Relaxed surfaces of Zr9Mo4O3 (P63/mmc)

Miller indices refer to the conventional cell with roughly a = 8.5 Å, c = 8.5 Å. A slab's termination, or an adsorbate's site, needn't be the most stable one. Unless it was free, the lattice is the bulk crystal's, which may come from another functional.

A (10-10) slab (16 Mo, 12 O and 36 Zr atoms), relaxed in r2SCAN with the first 32 atoms held:
64
Lattice="8.4932 0 0 0 8.6538 0 0 0 29.6626" pbc="T T F"
O 0 0 11.593
O 4.247 0 11.593
Mo 0 4.327 11.593
Mo 4.247 4.327 11.593
Zr 2.123 0 12.284
Mo 2.123 2.929 12.4
Mo 2.123 5.725 12.4
Zr 4.773 1.664 13.131
Zr 7.967 1.664 13.131
Zr 4.773 6.99 13.131
Zr 7.967 6.99 13.131
Mo 6.37 4.327 13.207
Zr 0.526 4.327 14.668
Zr 3.72 4.327 14.668
Zr 2.123 1.565 14.994
Zr 2.123 7.089 14.994
O 0 2.163 15.34
O 4.247 2.163 15.34
O 0 6.49 15.34
O 4.247 6.49 15.34
Zr 6.37 2.762 15.686
Zr 6.37 5.892 15.686
Zr 4.773 0 16.012
Zr 7.967 0 16.012
Mo 2.123 0 17.473
Zr 0.526 2.663 17.55
Zr 3.72 2.663 17.55
Zr 0.526 5.991 17.55
Zr 3.72 5.991 17.55
Mo 6.37 1.398 18.28
Mo 6.37 7.256 18.28
Zr 6.37 4.327 18.396
Zr 2.123 2.764 7.659
Zr 2.123 5.89 7.659
O 4.255 2.296 7.932
O 8.485 2.296 7.932
O 4.255 6.358 7.932
O 8.485 6.358 7.932
Zr 6.37 1.663 8.233
Zr 6.37 6.991 8.233
Zr 4.715 4.327 8.554
Zr 8.024 4.327 8.554
Mo 2.123 4.327 9.966
Zr 0.491 1.656 10.058
Zr 3.755 1.656 10.058
Zr 0.491 6.998 10.058
Zr 3.755 6.998 10.058
Mo 6.37 2.938 10.758
Mo 6.37 5.716 10.758
Zr 6.37 0 10.859
Mo 0.022 0 19.046
Mo 4.225 0 19.046
O 0.007 4.327 19.106
O 4.24 4.327 19.106
Zr 2.123 4.327 19.811
Mo 2.123 1.444 19.943
Mo 2.123 7.21 19.943
Zr 4.791 2.587 20.537
Zr 7.949 2.587 20.537
Zr 4.791 6.066 20.537
Zr 7.949 6.066 20.537
Mo 6.37 0 20.68
Zr 0.508 0 21.88
Zr 3.738 0 21.88

A (10-10) slab (16 Mo, 12 O and 36 Zr atoms), relaxed in r2SCAN with the first 32 atoms held:
64
Lattice="8.4932 0 0 0 8.6538 0 0 0 29.6626" pbc="T T F"
Zr 2.123 2.764 6.409
Zr 2.123 5.89 6.409
O 4.255 2.296 6.682
O 8.485 2.296 6.682
O 4.255 6.358 6.682
O 8.485 6.358 6.682
Zr 6.37 1.663 6.983
Zr 6.37 6.991 6.983
Zr 4.715 4.327 7.304
Zr 8.024 4.327 7.304
Mo 2.123 4.327 8.716
Zr 0.491 1.656 8.808
Zr 3.755 1.656 8.808
Zr 0.491 6.998 8.808
Zr 3.755 6.998 8.808
Mo 6.37 2.938 9.508
Mo 6.37 5.716 9.508
Zr 6.37 0 9.609
O 0 0 10.343
O 4.247 0 10.343
Mo 0 4.327 10.343
Mo 4.247 4.327 10.343
Zr 2.123 0 11.034
Mo 2.123 2.929 11.15
Mo 2.123 5.725 11.15
Zr 4.773 1.664 11.881
Zr 7.967 1.664 11.881
Zr 4.773 6.99 11.881
Zr 7.967 6.99 11.881
Mo 6.37 4.327 11.957
Zr 0.526 4.327 13.418
Zr 3.72 4.327 13.418
Zr 2.123 1.565 13.745
Zr 2.123 7.089 13.745
O 0 2.169 14.088
O 4.246 2.169 14.088
O 0 6.484 14.088
O 4.246 6.484 14.088
Zr 6.37 2.774 14.469
Zr 6.37 5.88 14.469
Zr 4.776 0 14.749
Zr 7.964 0 14.749
Mo 2.123 0 16.208
Zr 0.545 2.689 16.311
Zr 3.701 2.689 16.311
Zr 0.545 5.965 16.311
Zr 3.701 5.965 16.311
Mo 6.37 1.425 17.009
Mo 6.37 7.229 17.009
Zr 6.37 4.327 17.247
Mo 0.013 0 17.776
Mo 4.233 0 17.776
O 0.012 4.327 17.89
O 4.235 4.327 17.89
Zr 2.123 4.327 18.593
Mo 2.123 1.437 18.679
Mo 2.123 7.217 18.679
Zr 4.783 2.571 19.302
Zr 7.957 2.571 19.302
Zr 4.783 6.083 19.302
Zr 7.957 6.083 19.302
Mo 6.37 0 19.406
Zr 0.508 0 20.621
Zr 3.738 0 20.621

A (10-10) slab (16 Mo, 12 O and 36 Zr atoms), relaxed in r2SCAN with the first 32 atoms held:
64
Lattice="8.4932 0 0 0 8.6538 0 0 0 29.6626" pbc="T T F"
Zr 0.508 0 6.532
Zr 3.738 0 6.532
Mo 6.37 0 7.733
Zr 4.791 2.587 7.875
Zr 7.949 2.587 7.875
Zr 4.791 6.066 7.875
Zr 7.949 6.066 7.875
Mo 2.123 1.444 8.47
Mo 2.123 7.21 8.47
Zr 2.123 4.327 8.602
O 0.007 4.327 9.306
O 4.24 4.327 9.306
Mo 0.022 0 9.367
Mo 4.225 0 9.367
Zr 6.37 4.327 10.017
Mo 6.37 1.398 10.132
Mo 6.37 7.256 10.132
Mo 2.123 0 10.94
Zr 0.526 2.663 10.863
Zr 3.72 2.663 10.863
Zr 0.526 5.991 10.863
Zr 3.72 5.991 10.863
Zr 4.773 0 12.401
Zr 7.967 0 12.401
Zr 6.37 2.762 12.727
Zr 6.37 5.892 12.727
O 0 2.163 13.072
O 4.247 2.163 13.072
O 0 6.49 13.072
O 4.247 6.49 13.072
Zr 2.123 1.565 13.418
Zr 2.123 7.089 13.418
Zr 0.524 4.327 13.746
Zr 3.723 4.327 13.746
Mo 6.37 4.327 15.202
Zr 4.778 1.654 15.281
Zr 7.962 1.654 15.281
Zr 4.778 7 15.281
Zr 7.962 7 15.281
Mo 2.123 2.929 16.024
Mo 2.123 5.725 16.024
Zr 2.123 0 16.153
O 4.248 0 16.816
O 8.491 0 16.816
Mo 0.002 4.327 16.805
Mo 4.245 4.327 16.805
Zr 6.37 0 17.555
Mo 6.37 2.939 17.65
Mo 6.37 5.715 17.65
Zr 0.488 1.658 18.354
Zr 3.759 1.658 18.354
Mo 2.123 4.327 18.446
Zr 0.488 6.996 18.354
Zr 3.759 6.996 18.354
Zr 4.715 4.327 19.854
Zr 8.025 4.327 19.854
Zr 6.37 1.666 20.18
Zr 6.37 6.988 20.18
O 4.256 2.296 20.481
O 8.484 2.296 20.481
O 4.256 6.358 20.481
O 8.484 6.358 20.481
Zr 2.123 2.765 20.752
Zr 2.123 5.889 20.752

A (10-10) slab with F added as an adsorbate (1 F, 16 Mo, 12 O and 36 Zr atoms), relaxed in r2SCAN with the first 32 atoms held:
65
Lattice="8.4932 0 0 0 8.6538 0 0 0 29.6626" pbc="T T F"
Zr 0.508 0 6.532
Zr 3.738 0 6.532
Mo 6.37 0 7.733
Zr 4.791 2.587 7.875
Zr 7.949 2.587 7.875
Zr 4.791 6.066 7.875
Zr 7.949 6.066 7.875
Mo 2.123 1.444 8.47
Mo 2.123 7.21 8.47
Zr 2.123 4.327 8.602
O 0.007 4.327 9.306
O 4.24 4.327 9.306
Mo 0.022 0 9.367
Mo 4.225 0 9.367
Zr 6.37 4.327 10.017
Mo 6.37 1.398 10.132
Mo 6.37 7.256 10.132
Mo 2.123 0 10.94
Zr 0.526 2.663 10.863
Zr 3.72 2.663 10.863
Zr 0.526 5.991 10.863
Zr 3.72 5.991 10.863
Zr 4.773 0 12.401
Zr 7.967 0 12.401
Zr 6.37 2.762 12.727
Zr 6.37 5.892 12.727
O 0 2.163 13.072
O 4.247 2.163 13.072
O 0 6.49 13.072
O 4.247 6.49 13.072
Zr 2.123 1.565 13.418
Zr 2.123 7.089 13.418
Zr 0.525 4.327 13.745
Zr 3.721 4.327 13.745
Mo 6.37 4.327 15.181
Zr 4.778 1.651 15.281
Zr 7.962 1.651 15.281
Zr 4.778 7.003 15.281
Zr 7.962 7.003 15.281
Mo 2.123 2.931 16.025
Mo 2.123 5.723 16.025
Zr 2.123 0 16.173
O 4.252 0 16.823
O 8.488 0 16.824
Mo -0.001 4.327 16.804
Mo 4.246 4.327 16.804
Zr 6.37 0 17.577
Mo 6.369 2.952 17.624
Mo 6.369 5.702 17.625
Zr 0.471 1.667 18.364
Zr 3.775 1.667 18.364
Zr 0.471 6.987 18.364
Zr 3.775 6.987 18.364
Mo 2.123 4.327 18.451
Zr 4.737 4.327 19.867
Zr 8.002 4.327 19.867
Zr 6.369 1.623 20.263
Zr 6.37 7.031 20.263
O 4.254 2.29 20.491
O 8.485 2.29 20.491
O 4.253 6.365 20.491
O 8.485 6.364 20.491
Zr 2.123 2.77 20.75
Zr 2.123 5.884 20.75
F 6.368 0.001 21.687

A (10-10) slab with F added as an adsorbate (1 F, 16 Mo, 12 O and 36 Zr atoms), relaxed in r2SCAN with the first 32 atoms held:
65
Lattice="8.4932 0 0 0 8.6538 0 0 0 29.6626" pbc="T T F"
Zr 2.123 2.764 6.409
Zr 2.123 5.89 6.409
O 4.255 2.296 6.682
O 8.485 2.296 6.682
O 4.255 6.358 6.682
O 8.485 6.358 6.682
Zr 6.37 1.663 6.983
Zr 6.37 6.991 6.983
Zr 4.715 4.327 7.304
Zr 8.024 4.327 7.304
Mo 2.123 4.327 8.716
Zr 0.491 1.656 8.808
Zr 3.755 1.656 8.808
Zr 0.491 6.998 8.808
Zr 3.755 6.998 8.808
Mo 6.37 2.938 9.508
Mo 6.37 5.716 9.508
Zr 6.37 0 9.609
O 0 0 10.343
O 4.247 0 10.343
Mo 0 4.327 10.343
Mo 4.247 4.327 10.343
Zr 2.123 0 11.034
Mo 2.123 2.929 11.15
Mo 2.123 5.725 11.15
Zr 4.773 1.664 11.881
Zr 7.967 1.664 11.881
Zr 4.773 6.99 11.881
Zr 7.967 6.99 11.881
Mo 6.37 4.327 11.957
Zr 0.526 4.327 13.418
Zr 3.72 4.327 13.418
Zr 2.124 1.562 13.751
Zr 2.124 7.091 13.751
O -0.001 2.17 14.089
O 4.247 2.172 14.091
O -0.001 6.484 14.089
O 4.247 6.482 14.091
Zr 6.369 2.776 14.472
Zr 6.369 5.878 14.472
Zr 4.77 0 14.749
Zr 7.965 0 14.748
Mo 2.124 0 16.191
Zr 0.559 2.695 16.314
Zr 3.699 2.692 16.323
Zr 0.559 5.959 16.315
Zr 3.698 5.962 16.323
Mo 6.374 1.425 17.01
Mo 6.374 7.229 17.01
Zr 6.381 4.327 17.241
Mo 0.002 0.001 17.77
Mo 4.249 0 17.774
O 4.251 4.327 17.834
O 0.052 4.327 17.894
Mo 2.127 1.426 18.633
Mo 2.127 7.229 18.633
Zr 2.124 4.327 18.711
Zr 4.77 2.584 19.337
Zr 7.948 2.568 19.297
Zr 4.77 6.071 19.336
Zr 7.947 6.087 19.297
Mo 6.371 0 19.415
F 3.788 4.327 20.329
Zr 0.517 0 20.612
Zr 3.723 0.001 20.604

A (10-10) slab with F added as an adsorbate (1 F, 16 Mo, 12 O and 36 Zr atoms), relaxed in r2SCAN with the first 32 atoms held:
65
Lattice="8.4932 0 0 0 8.6538 0 0 0 29.6626" pbc="T T F"
Zr 2.123 2.764 6.409
Zr 2.123 5.89 6.409
O 4.255 2.296 6.682
O 8.485 2.296 6.682
O 4.255 6.358 6.682
O 8.485 6.358 6.682
Zr 6.37 1.663 6.983
Zr 6.37 6.991 6.983
Zr 4.715 4.327 7.304
Zr 8.024 4.327 7.304
Mo 2.123 4.327 8.716
Zr 0.491 1.656 8.808
Zr 3.755 1.656 8.808
Zr 0.491 6.998 8.808
Zr 3.755 6.998 8.808
Mo 6.37 2.938 9.508
Mo 6.37 5.716 9.508
Zr 6.37 0 9.609
O 0 0 10.343
O 4.247 0 10.343
Mo 0 4.327 10.343
Mo 4.247 4.327 10.343
Zr 2.123 0 11.034
Mo 2.123 2.929 11.15
Mo 2.123 5.725 11.15
Zr 4.773 1.664 11.881
Zr 7.967 1.664 11.881
Zr 4.773 6.99 11.881
Zr 7.967 6.99 11.881
Mo 6.37 4.327 11.957
Zr 0.526 4.327 13.418
Zr 3.72 4.327 13.418
Zr 2.123 1.562 13.747
Zr 2.123 7.093 13.747
O 0.001 2.17 14.086
O 4.246 2.17 14.087
O 0.001 6.484 14.086
O 4.246 6.484 14.087
Zr 6.37 2.775 14.474
Zr 6.37 5.879 14.474
Zr 4.781 0 14.749
Zr 7.959 0 14.749
Mo 2.123 0 16.207
Zr 0.54 2.684 16.314
Zr 3.707 2.684 16.314
Zr 0.54 5.97 16.314
Zr 3.707 5.97 16.314
Mo 6.37 1.421 17.007
Mo 6.37 7.232 17.007
Zr 6.37 4.327 17.256
Mo 0.017 0 17.797
Mo 4.23 0 17.797
O 0.016 4.327 17.886
O 4.231 4.326 17.886
Zr 2.124 4.327 18.593
Mo 2.124 1.422 18.683
Mo 2.123 7.232 18.682
Zr 4.778 2.565 19.317
Zr 7.963 2.565 19.316
Zr 4.778 6.09 19.316
Zr 7.963 6.09 19.316
Mo 6.37 0 19.381
Zr 0.573 0 20.711
Zr 3.674 0 20.711
F 2.124 0.004 22.199

A (10-10) slab with N added as an adsorbate (16 Mo, 1 N, 12 O and 36 Zr atoms), relaxed in r2SCAN with the first 32 atoms held:
65
Lattice="8.4932 0 0 0 8.6538 0 0 0 29.6626" pbc="T T F"
Zr 2.123 2.764 6.409
Zr 2.123 5.89 6.409
O 4.255 2.296 6.682
O 8.485 2.296 6.682
O 4.255 6.358 6.682
O 8.485 6.358 6.682
Zr 6.37 1.663 6.983
Zr 6.37 6.991 6.983
Zr 4.715 4.327 7.304
Zr 8.024 4.327 7.304
Mo 2.123 4.327 8.716
Zr 0.491 1.656 8.808
Zr 3.755 1.656 8.808
Zr 0.491 6.998 8.808
Zr 3.755 6.998 8.808
Mo 6.37 2.938 9.508
Mo 6.37 5.716 9.508
Zr 6.37 0 9.609
O 0 0 10.343
O 4.247 0 10.343
Mo 0 4.327 10.343
Mo 4.247 4.327 10.343
Zr 2.123 0 11.034
Mo 2.123 2.929 11.15
Mo 2.123 5.725 11.15
Zr 4.773 1.664 11.881
Zr 7.967 1.664 11.881
Zr 4.773 6.99 11.881
Zr 7.967 6.99 11.881
Mo 6.37 4.327 11.957
Zr 0.526 4.327 13.418
Zr 3.72 4.327 13.418
Zr 2.123 1.557 13.747
Zr 2.123 7.097 13.748
O 0.003 2.17 14.09
O 4.244 2.17 14.09
O 0.003 6.484 14.09
O 4.243 6.484 14.09
Zr 6.37 2.764 14.466
Zr 6.37 5.89 14.466
Zr 4.776 0 14.759
Zr 7.964 0 14.759
Mo 2.123 0 16.223
Zr 0.551 2.685 16.317
Zr 3.696 2.685 16.317
Zr 0.55 5.969 16.318
Zr 3.696 5.969 16.318
Mo 6.37 1.422 17.013
Mo 6.37 7.231 17.013
Zr 6.37 4.327 17.244
Mo 0.006 0 17.802
Mo 4.24 0 17.802
O 0.059 4.326 17.832
O 4.188 4.326 17.832
Zr 2.123 4.326 18.629
Mo 2.123 1.447 18.684
Mo 2.123 7.206 18.685
Zr 4.853 2.649 19.325
Zr 7.887 2.649 19.325
Zr 4.852 6.004 19.327
Zr 7.887 6.004 19.327
Mo 6.37 8.652 19.408
N 6.37 4.327 19.565
Zr 0.523 8.652 20.608
Zr 3.723 8.652 20.608

A (10-10) slab with N added as an adsorbate (16 Mo, 1 N, 12 O and 36 Zr atoms), relaxed in r2SCAN with the first 32 atoms held:
65
Lattice="8.4932 0 0 0 8.6538 0 0 0 29.6626" pbc="T T F"
Zr 0.508 0 6.532
Zr 3.738 0 6.532
Mo 6.37 0 7.733
Zr 4.791 2.587 7.875
Zr 7.949 2.587 7.875
Zr 4.791 6.066 7.875
Zr 7.949 6.066 7.875
Mo 2.123 1.444 8.47
Mo 2.123 7.21 8.47
Zr 2.123 4.327 8.602
O 0.007 4.327 9.306
O 4.24 4.327 9.306
Mo 0.022 0 9.367
Mo 4.225 0 9.367
Zr 6.37 4.327 10.017
Mo 6.37 1.398 10.132
Mo 6.37 7.256 10.132
Mo 2.123 0 10.94
Zr 0.526 2.663 10.863
Zr 3.72 2.663 10.863
Zr 0.526 5.991 10.863
Zr 3.72 5.991 10.863
Zr 4.773 0 12.401
Zr 7.967 0 12.401
Zr 6.37 2.762 12.727
Zr 6.37 5.892 12.727
O 0 2.163 13.072
O 4.247 2.163 13.072
O 0 6.49 13.072
O 4.247 6.49 13.072
Zr 2.123 1.565 13.418
Zr 2.123 7.089 13.418
Zr 0.532 4.327 13.737
Zr 3.717 4.327 13.744
Mo 6.369 4.327 15.187
Zr 4.772 1.662 15.284
Zr 7.967 1.663 15.276
Zr 4.772 6.992 15.284
Zr 7.967 6.991 15.276
Mo 2.125 2.929 16.035
Mo 2.125 5.725 16.035
Zr 2.126 0 16.178
O 4.24 0 16.751
O 8.48 0 16.799
Mo 0.006 4.327 16.797
Mo 4.24 4.327 16.813
Zr 6.372 0 17.534
Mo 6.379 2.954 17.647
Mo 6.379 5.7 17.647
Zr 3.804 1.61 18.426
Zr 0.46 1.659 18.364
Zr 0.46 6.994 18.364
Zr 3.804 7.044 18.426
Mo 2.125 4.327 18.457
N 5.082 0 19.341
Zr 8.021 4.327 19.847
Zr 4.709 4.327 19.867
Zr 6.333 1.601 20.195
Zr 6.333 7.053 20.195
O 8.465 2.299 20.483
O 8.465 6.355 20.483
O 4.221 2.358 20.555
O 4.221 6.295 20.555
Zr 2.105 2.779 20.761
Zr 2.105 5.875 20.761

A (10-10) slab with O added as an adsorbate (16 Mo, 13 O and 36 Zr atoms), relaxed in r2SCAN with the first 32 atoms held:
65
Lattice="8.4932 0 0 0 8.6538 0 0 0 29.6626" pbc="T T F"
Zr 2.123 2.764 6.409
Zr 2.123 5.89 6.409
O 4.255 2.296 6.682
O 8.485 2.296 6.682
O 4.255 6.358 6.682
O 8.485 6.358 6.682
Zr 6.37 1.663 6.983
Zr 6.37 6.991 6.983
Zr 4.715 4.327 7.304
Zr 8.024 4.327 7.304
Mo 2.123 4.327 8.716
Zr 0.491 1.656 8.808
Zr 3.755 1.656 8.808
Zr 0.491 6.998 8.808
Zr 3.755 6.998 8.808
Mo 6.37 2.938 9.508
Mo 6.37 5.716 9.508
Zr 6.37 0 9.609
O 0 0 10.343
O 4.247 0 10.343
Mo 0 4.327 10.343
Mo 4.247 4.327 10.343
Zr 2.123 0 11.034
Mo 2.123 2.929 11.15
Mo 2.123 5.725 11.15
Zr 4.773 1.664 11.881
Zr 7.967 1.664 11.881
Zr 4.773 6.99 11.881
Zr 7.967 6.99 11.881
Mo 6.37 4.327 11.957
Zr 0.526 4.327 13.418
Zr 3.72 4.327 13.418
Zr 2.123 1.559 13.749
Zr 2.123 7.094 13.749
O 0.002 2.17 14.091
O 4.245 2.17 14.092
O 0.002 6.483 14.091
O 4.245 6.483 14.091
Zr 6.37 2.767 14.466
Zr 6.37 5.887 14.467
Zr 4.776 0 14.756
Zr 7.964 0 14.756
Mo 2.124 8.653 16.222
Zr 0.551 2.686 16.317
Zr 3.695 2.686 16.317
Zr 0.551 5.968 16.317
Zr 3.696 5.968 16.318
Mo 6.369 1.428 17.017
Mo 6.37 7.229 17.016
Zr 6.369 4.328 17.257
Mo 0.007 0.001 17.793
Mo 4.238 0 17.794
O 0.04 4.327 17.855
O 4.205 4.327 17.855
Zr 2.123 4.327 18.632
Mo 2.123 1.441 18.687
Mo 2.122 7.213 18.689
Zr 4.824 2.598 19.311
Zr 7.916 2.598 19.311
Zr 4.823 6.057 19.312
Zr 7.915 6.057 19.312
Mo 6.368 -0.001 19.423
O 6.369 4.327 19.547
Zr 0.509 8.653 20.623
Zr 3.734 8.652 20.623

A (10-10) slab with O added as an adsorbate (16 Mo, 13 O and 36 Zr atoms), relaxed in r2SCAN with the first 32 atoms held:
65
Lattice="8.4932 0 0 0 8.6538 0 0 0 29.6626" pbc="T T F"
Zr 2.123 2.764 6.409
Zr 2.123 5.89 6.409
O 4.255 2.296 6.682
O 8.485 2.296 6.682
O 4.255 6.358 6.682
O 8.485 6.358 6.682
Zr 6.37 1.663 6.983
Zr 6.37 6.991 6.983
Zr 4.715 4.327 7.304
Zr 8.024 4.327 7.304
Mo 2.123 4.327 8.716
Zr 0.491 1.656 8.808
Zr 3.755 1.656 8.808
Zr 0.491 6.998 8.808
Zr 3.755 6.998 8.808
Mo 6.37 2.938 9.508
Mo 6.37 5.716 9.508
Zr 6.37 0 9.609
O 0 0 10.343
O 4.247 0 10.343
Mo 0 4.327 10.343
Mo 4.247 4.327 10.343
Zr 2.123 0 11.034
Mo 2.123 2.929 11.15
Mo 2.123 5.725 11.15
Zr 4.773 1.664 11.881
Zr 7.967 1.664 11.881
Zr 4.773 6.99 11.881
Zr 7.967 6.99 11.881
Mo 6.37 4.327 11.957
Zr 0.526 4.327 13.418
Zr 3.72 4.327 13.418
Zr 2.124 1.559 13.751
Zr 2.124 7.095 13.751
O 0.001 2.169 14.084
O 4.247 2.169 14.09
O 0.001 6.485 14.085
O 4.247 6.485 14.091
Zr 6.367 2.772 14.47
Zr 6.368 5.882 14.471
Zr 4.768 0 14.758
Zr 7.968 0 14.75
Mo 2.121 0.001 16.196
Zr 0.549 2.692 16.314
Zr 3.683 2.7 16.326
Zr 0.549 5.963 16.315
Zr 3.684 5.955 16.326
Mo 6.378 1.432 17.014
Mo 6.378 7.223 17.014
Zr 6.368 4.327 17.216
O 0.002 4.326 17.723
Mo 4.256 0.002 17.764
Mo 8.487 0.001 17.783
O 4.229 4.327 17.902
Mo 2.121 1.431 18.621
Mo 2.122 7.223 18.622
Zr 2.094 4.326 18.811
Zr 4.816 2.572 19.276
Zr 4.816 6.082 19.278
Mo 6.375 -0.001 19.407
Zr 8.014 2.666 19.382
Zr 8.014 5.989 19.383
O 0.463 4.327 20.201
Zr 0.547 0 20.581
Zr 3.742 8.653 20.592

A (10-10) slab with H added as an adsorbate (1 H, 16 Mo, 12 O and 36 Zr atoms), relaxed in r2SCAN with the first 32 atoms held:
65
Lattice="8.4932 0 0 0 8.6538 0 0 0 29.6626" pbc="T T F"
Zr 2.123 2.764 6.409
Zr 2.123 5.89 6.409
O 4.255 2.296 6.682
O 8.485 2.296 6.682
O 4.255 6.358 6.682
O 8.485 6.358 6.682
Zr 6.37 1.663 6.983
Zr 6.37 6.991 6.983
Zr 4.715 4.327 7.304
Zr 8.024 4.327 7.304
Mo 2.123 4.327 8.716
Zr 0.491 1.656 8.808
Zr 3.755 1.656 8.808
Zr 0.491 6.998 8.808
Zr 3.755 6.998 8.808
Mo 6.37 2.938 9.508
Mo 6.37 5.716 9.508
Zr 6.37 0 9.609
O 0 0 10.343
O 4.247 0 10.343
Mo 0 4.327 10.343
Mo 4.247 4.327 10.343
Zr 2.123 0 11.034
Mo 2.123 2.929 11.15
Mo 2.123 5.725 11.15
Zr 4.773 1.664 11.881
Zr 7.967 1.664 11.881
Zr 4.773 6.99 11.881
Zr 7.967 6.99 11.881
Mo 6.37 4.327 11.957
Zr 0.526 4.327 13.418
Zr 3.72 4.327 13.418
Zr 2.122 1.562 13.75
Zr 2.122 7.091 13.75
O 4.245 2.169 14.089
O 8.492 2.171 14.089
O 4.245 6.484 14.089
O 8.492 6.482 14.089
Zr 6.369 2.774 14.47
Zr 6.369 5.88 14.47
Zr 4.772 -0.001 14.749
Zr 7.966 -0.001 14.75
Mo 2.12 0 16.198
Zr 0.544 2.688 16.316
Zr 3.689 2.69 16.319
Zr 0.544 5.966 16.316
Zr 3.689 5.963 16.319
Mo 6.367 1.424 17.006
Mo 6.367 7.229 17.006
Zr 6.359 4.327 17.232
Mo 0 0 17.786
Mo 4.243 0 17.774
O 8.489 4.326 17.813
O 4.205 4.326 17.9
Mo 2.121 1.427 18.654
Zr 2.102 4.326 18.673
Mo 2.121 7.227 18.655
Zr 4.802 2.567 19.297
Zr 7.986 2.615 19.329
Zr 7.985 6.038 19.329
Zr 4.803 6.087 19.298
Mo 6.381 -0.001 19.406
H 0.495 4.327 20.191
Zr 0.528 0 20.617
Zr 3.752 -0.001 20.619

A (10-10) slab with H added as an adsorbate (1 H, 16 Mo, 12 O and 36 Zr atoms), relaxed in r2SCAN with the first 32 atoms held:
65
Lattice="8.4932 0 0 0 8.6538 0 0 0 29.6626" pbc="T T F"
Zr 2.123 2.764 6.409
Zr 2.123 5.89 6.409
O 4.255 2.296 6.682
O 8.485 2.296 6.682
O 4.255 6.358 6.682
O 8.485 6.358 6.682
Zr 6.37 1.663 6.983
Zr 6.37 6.991 6.983
Zr 4.715 4.327 7.304
Zr 8.024 4.327 7.304
Mo 2.123 4.327 8.716
Zr 0.491 1.656 8.808
Zr 3.755 1.656 8.808
Zr 0.491 6.998 8.808
Zr 3.755 6.998 8.808
Mo 6.37 2.938 9.508
Mo 6.37 5.716 9.508
Zr 6.37 0 9.609
O 0 0 10.343
O 4.247 0 10.343
Mo 0 4.327 10.343
Mo 4.247 4.327 10.343
Zr 2.123 0 11.034
Mo 2.123 2.929 11.15
Mo 2.123 5.725 11.15
Zr 4.773 1.664 11.881
Zr 7.967 1.664 11.881
Zr 4.773 6.99 11.881
Zr 7.967 6.99 11.881
Mo 6.37 4.327 11.957
Zr 0.526 4.327 13.418
Zr 3.72 4.327 13.418
Zr 2.121 1.566 13.743
Zr 2.124 7.088 13.745
O 4.247 2.169 14.087
O 8.49 2.168 14.088
O 0.002 6.485 14.089
O 4.248 6.487 14.09
Zr 6.368 2.775 14.469
Zr 6.371 5.88 14.473
Zr 4.773 0.002 14.752
Zr 7.966 8.652 14.754
Mo 2.12 0.008 16.197
Zr 0.543 2.693 16.311
Zr 3.691 2.698 16.303
Zr 0.552 5.958 16.307
Zr 3.703 5.96 16.31
Mo 6.366 1.419 17.024
Mo 6.364 7.235 17.027
Zr 6.372 4.326 17.246
Mo 4.236 0.001 17.772
Mo 0.024 8.647 17.779
O 0.013 4.331 17.891
O 4.228 4.334 17.891
Zr 2.114 4.333 18.605
Mo 2.12 1.438 18.674
Mo 2.133 7.219 18.662
Zr 4.752 2.564 19.266
Zr 7.961 2.572 19.299
Zr 4.795 6.086 19.298
Zr 7.951 6.077 19.305
Mo 6.375 0 19.465
Zr 0.58 8.604 20.634
Zr 3.745 8.633 20.628
H 7.289 1.146 20.713
